Relaxed structures from a DFT study of a free-standing (111) film of 5 cation layers cut from polar orthorhombic (Pca21) Hf0.5Zr0.5O2; polar axis c, Hf and Zr in alternate planes, with 4 H2O taken up on each face per 45 Å² cell

They can include metastable forms, forms that only their symmetry keeps from distorting, and reference structures, such as a clean host or a free molecule. Many lattices were held, and may come from another functional. Learned potentials proposed many of the starting structures, and made any amorphous part.

A film (16 H, 10 Hf, 48 O and 10 Zr atoms), relaxed in r2SCAN+rVV10:
84
Lattice="7.1419 0 0 3.5415 6.3552 0 0 0 33.3" pbc="T T F"
H 3.793 5.027 7.024
H 6.309 2.076 7.43
H 4.83 2.607 7.523
H 2.348 3.348 7.538
O 3.805 4.269 7.618
O 5.407 1.826 7.669
H 7.922 3.541 7.729
O 8.655 2.882 7.806
H 5.774 4.355 7.782
H 8.499 5.895 8.014
O 6.624 4.712 8.082
H 5.316 6.147 8.265
O 1.069 0.179 8.816
O 8.786 5.822 8.931
O 3.645 2.569 9.441
Zr 3.523 4.75 9.726
O 6.945 2.538 9.914
Hf 5.271 1.4 10.027
Zr 1.836 1.788 9.954
Hf 7.168 4.632 10.117
O 3.429 0.282 10.614
O 9.015 3.845 10.677
O 5.198 4.497 10.732
O 6.543 0.052 11.016
O 4.771 2.036 11.898
O 1.609 1.53 11.952
O 7.21 4.583 12.276
Zr 3.497 0.484 12.81
Zr 5.372 3.718 12.904
O 3.389 4.496 12.888
Hf 7.165 0.267 13.018
Hf 8.83 3.407 12.99
O 6.98 2.286 13.588
O 5.41 5.815 13.602
O 5.219 0.083 13.712
O 2.96 2.09 14.036
O 8.278 4.054 14.843
O 5.159 3.52 14.932
O 7.234 0.227 15.216
O 3.398 0.144 15.822
Zr 7.054 2.475 15.755
Hf 5.236 5.404 15.95
Zr 8.94 5.716 15.867
Hf 3.6 2.28 16.024
O 5.436 1.448 16.575
O 3.379 4.292 16.558
O 1.633 2.089 16.677
O 6.518 4.091 16.998
O 4.667 6.051 17.805
O 8.73 5.536 17.908
O 3.66 2.244 18.186
Zr 1.805 1.374 18.809
O 6.947 2.137 18.789
Zr 3.466 4.484 18.757
Hf 5.246 1.059 18.925
Hf 7.157 4.265 18.968
O 6.902 6.29 19.442
O 8.977 3.438 19.496
O 5.201 4.068 19.663
O 10.051 6.105 20.007
O 4.615 1.684 20.784
O 1.624 1.169 20.86
O 7.278 4.323 21.159
Zr 3.428 0.089 21.589
Zr 5.366 3.39 21.811
O 3.29 4.132 21.758
Hf 8.753 3.004 21.937
Hf 3.533 6.311 21.963
O 6.859 1.999 22.288
O 5.352 5.454 22.348
O 8.709 6.16 22.755
O 2.799 1.552 23.041
H 8.598 5.35 23.352
H 3.501 1.996 23.569
O 4.839 3.109 23.843
O 8.454 3.842 23.758
O 0.358 0.006 24.228
H 4.301 3.84 24.175
H 1.316 0.15 24.258
H 7.919 3.421 24.445
H 7.099 0.796 24.694
H 5.898 2.577 24.801
O 6.668 2.219 25.368
H 6.359 2.214 26.276

A film (16 H, 10 Hf, 48 O and 10 Zr atoms), relaxed in r2SCAN+rVV10:
84
Lattice="7.1419 0 0 3.5415 6.3552 0 0 0 33.3" pbc="T T F"
H 3.433 5.057 6.982
H 4.675 2.274 7.54
H 2.337 3.302 7.598
O 3.533 4.346 7.621
H 7.903 3.263 7.654
O 5.576 2.018 7.796
O 1.548 2.707 7.815
H 5.886 4.981 7.773
H 5.995 2.934 7.889
H 0.721 0.567 8.01
H 8.496 5.845 8.029
O 6.584 4.421 8.131
O 1.071 0.185 8.824
O 8.737 5.871 8.961
O 3.653 2.592 9.457
Zr 3.503 4.766 9.728
Zr 1.86 1.79 10.003
O 6.967 2.546 10.038
Hf 5.283 1.433 10.066
Hf 7.158 4.643 10.156
O 3.412 0.3 10.645
O 9.018 3.852 10.685
O 5.178 4.551 10.756
O 6.503 0.047 11.06
O 4.738 2.067 11.93
O 1.606 1.537 11.998
O 7.207 4.599 12.303
Zr 3.486 0.499 12.844
Zr 5.361 3.737 12.938
O 3.373 4.508 12.937
Hf 8.818 3.416 13.032
Hf 7.151 0.276 13.051
O 6.964 2.3 13.617
O 5.402 5.824 13.638
O 5.205 0.107 13.753
O 2.942 2.098 14.08
O 8.26 4.068 14.877
O 5.147 3.53 14.965
O 7.224 0.239 15.249
Zr 7.04 2.486 15.789
O 3.384 0.154 15.868
Zr 8.929 5.729 15.905
Hf 5.223 5.413 15.987
Hf 3.587 2.29 16.062
O 5.425 1.458 16.613
O 3.365 4.302 16.591
O 1.618 2.104 16.716
O 6.501 4.098 17.037
O 4.651 6.062 17.842
O 8.717 5.545 17.945
O 3.647 2.254 18.222
Zr 1.792 1.383 18.846
O 6.933 2.146 18.833
Zr 3.452 4.493 18.794
Hf 5.233 1.067 18.964
Hf 7.143 4.274 19.007
O 8.965 3.447 19.535
O 6.889 6.299 19.479
O 5.187 4.08 19.702
O 10.036 6.112 20.046
O 4.601 1.694 20.822
O 1.611 1.178 20.898
O 7.265 4.333 21.197
Zr 3.413 0.098 21.628
Zr 5.353 3.399 21.849
O 3.276 4.141 21.799
Hf 8.739 3.012 21.977
Hf 10.661 6.319 22.002
O 6.846 2.008 22.325
O 5.339 5.462 22.387
O 8.695 6.171 22.793
O 2.784 1.561 23.083
H 8.583 5.361 23.391
H 3.488 2.005 23.609
O 8.438 3.852 23.796
O 4.828 3.117 23.881
H 4.291 3.848 24.213
O 0.346 0.015 24.269
H 1.304 0.161 24.297
H 7.908 3.431 24.487
H 7.086 0.805 24.735
H 5.888 2.586 24.841
O 6.657 2.229 25.41
H 6.347 2.225 26.318

A film (16 H, 10 Hf, 48 O and 10 Zr atoms), relaxed in r2SCAN+rVV10:
84
Lattice="7.1419 0 0 3.5415 6.3552 0 0 0 33.3" pbc="T T F"
H 3.421 5.034 7.005
H 4.665 2.246 7.562
H 2.325 3.277 7.621
O 3.521 4.323 7.644
H 7.891 3.238 7.677
O 5.565 1.991 7.82
O 1.536 2.682 7.838
H 5.873 4.955 7.797
H 5.984 2.908 7.915
H 0.709 0.543 8.034
H 8.481 5.818 8.055
O 6.571 4.395 8.157
O 1.058 0.162 8.849
O 8.723 5.845 8.986
O 3.641 2.567 9.48
Zr 3.491 4.741 9.75
Zr 1.848 1.765 10.029
Hf 5.27 1.407 10.09
O 6.953 2.52 10.065
Hf 7.145 4.617 10.182
O 3.398 0.275 10.669
O 9.006 3.826 10.711
O 5.164 4.526 10.782
O 6.488 0.02 11.085
O 1.591 1.509 12.023
O 4.722 2.041 11.954
O 7.193 4.575 12.328
Zr 3.471 0.473 12.87
Zr 5.347 3.71 12.961
O 3.359 4.483 12.965
Hf 7.137 0.251 13.076
Hf 8.804 3.39 13.058
O 6.949 2.274 13.64
O 5.389 5.797 13.667
O 5.19 0.083 13.777
O 2.925 2.072 14.105
O 8.24 4.044 14.9
O 5.132 3.5 14.987
O 7.209 0.218 15.274
Zr 7.023 2.46 15.816
O 3.368 0.131 15.894
Zr 8.913 5.705 15.928
Hf 5.208 5.385 16
Hf 3.573 2.266 16.087
O 5.408 1.431 16.64
O 3.351 4.281 16.608
O 1.602 2.086 16.739
O 6.481 4.075 17.059
O 4.638 6.034 17.858
O 8.703 5.509 17.967
O 3.625 2.237 18.244
Zr 3.435 4.479 18.814
Zr 1.782 1.343 18.859
O 6.92 2.127 18.853
Hf 5.214 1.046 18.995
Hf 7.121 4.258 19.029
O 6.891 6.275 19.512
O 8.949 3.423 19.599
O 5.167 4.073 19.715
O 10.019 6.09 20.068
O 4.576 1.704 20.829
O 1.593 1.152 20.888
O 7.226 4.293 21.223
Zr 3.438 0.073 21.701
O 3.253 4.103 21.837
Hf 8.721 2.962 21.857
Zr 5.32 3.398 21.866
Hf 10.566 6.297 22.06
O 6.852 2.02 22.367
O 5.303 5.451 22.419
O 8.658 6.127 22.761
O 2.72 1.571 23.1
H 3.418 2.029 23.621
H 8.478 4.844 23.683
O 4.798 3.099 23.918
O 8.508 3.848 23.86
H 4.285 3.853 24.235
O 0.367 0.098 24.32
H 1.317 0.295 24.25
H 7.841 3.51 24.498
H 7.119 0.904 24.742
H 5.893 2.715 24.825
O 6.741 2.464 25.366
H 6.523 2.57 26.295
